Crystal record: BeCuAlSe3 (Cm)

BeCuAlSe3 was derived from BeCuGaSe3 (Cm; itself a constructed crystal) by replacing Ga by Al.

VASP relaxed the cell in r2SCAN, with PBE PAW potentials (Be, Al, Cu, Se), a 500 eV cutoff, Gaussian smearing of 0.02 eV. That geometry also served for the hybrid HSE06 (VASP). A copy was also relaxed with PBEsol (VASP).

Computing times, on virtual CPUs of a shared Intel Xeon server
Method | k-points | One run
r2SCAN (VASP) | 8×8×6 | 2.9 min on 8 CPUs
PBEsol (VASP) | 8×8×6 | 2.5 min on 1 CPU
r2SCAN+D4 (VASP) | 8×8×6 | 11 min on 2 CPUs
MVS (VASP) | 8×8×6 | 45 min on 2 CPUs
PBE0 (VASP) | 4×4×3 | 3.5 min on 6 CPUs
HSE06 (VASP) | 4×4×3 | 3.4 min on 6 CPUs
One run is the wall time to compute the 6-atom cell from scratch, at fixed geometry with those k-points, plus any analysis of its bands, orbitals and charges, which differs between methods.

The thermal expansion is from quasi-harmonic theory to first order, for the perfect crystal. Against 74 measured crystals, r2SCAN's mean coefficient was typically 10% off, and one time in ten 30% or more. PBEsol's was no worse, at 9% and 21%. The phonons were computed in supercells, with k-meshes of their own. The learned potential's expansion is only a rough guide: typically 10% off PBEsol's, and at times a third or more.

data_BeCuAlSe3
_symmetry_space_group_name_H-M 'Cm'
_symmetry_Int_Tables_number 8
_cell_length_a 12.728
_cell_length_b 3.833
_cell_length_c 5.476
_cell_angle_alpha 90
_cell_angle_beta 115.48
_cell_angle_gamma 90
loop_
_atom_site_label
_atom_site_fract_x
_atom_site_fract_y
_atom_site_fract_z
Be1 0.3407 0 0.3367
Cu1 0.0007 0 0.9989
Al1 0.6704 0 0.6556
Se1 0.1786 0 0.9347
Se2 0.4958 0 0.2563
Se3 0.8365 0 0.5579

Property | r2SCAN | HSE06 | PBEsol
Band gap (eV) | 1.74 | 2.44 | 1.23
Formation energy (eV/atom) | −0.794 | n/a | −0.646
Volume per atom (Å³) | 20.10 | n/a | 19.81
Mean linear thermal expansion coefficient at 300 K (10⁻⁶/K) | 7.96 | n/a | 6.80

In r2SCAN the valence edge is mainly Cu d and Se p. PBE0 typically makes a semiconductor's gap 0.5 eV too wide. The hybrid PBE0 in the program VASP disagrees on the band gap, giving 3.12 eV.

At 0 K, r2SCAN finds no imaginary vibration at the zone centre.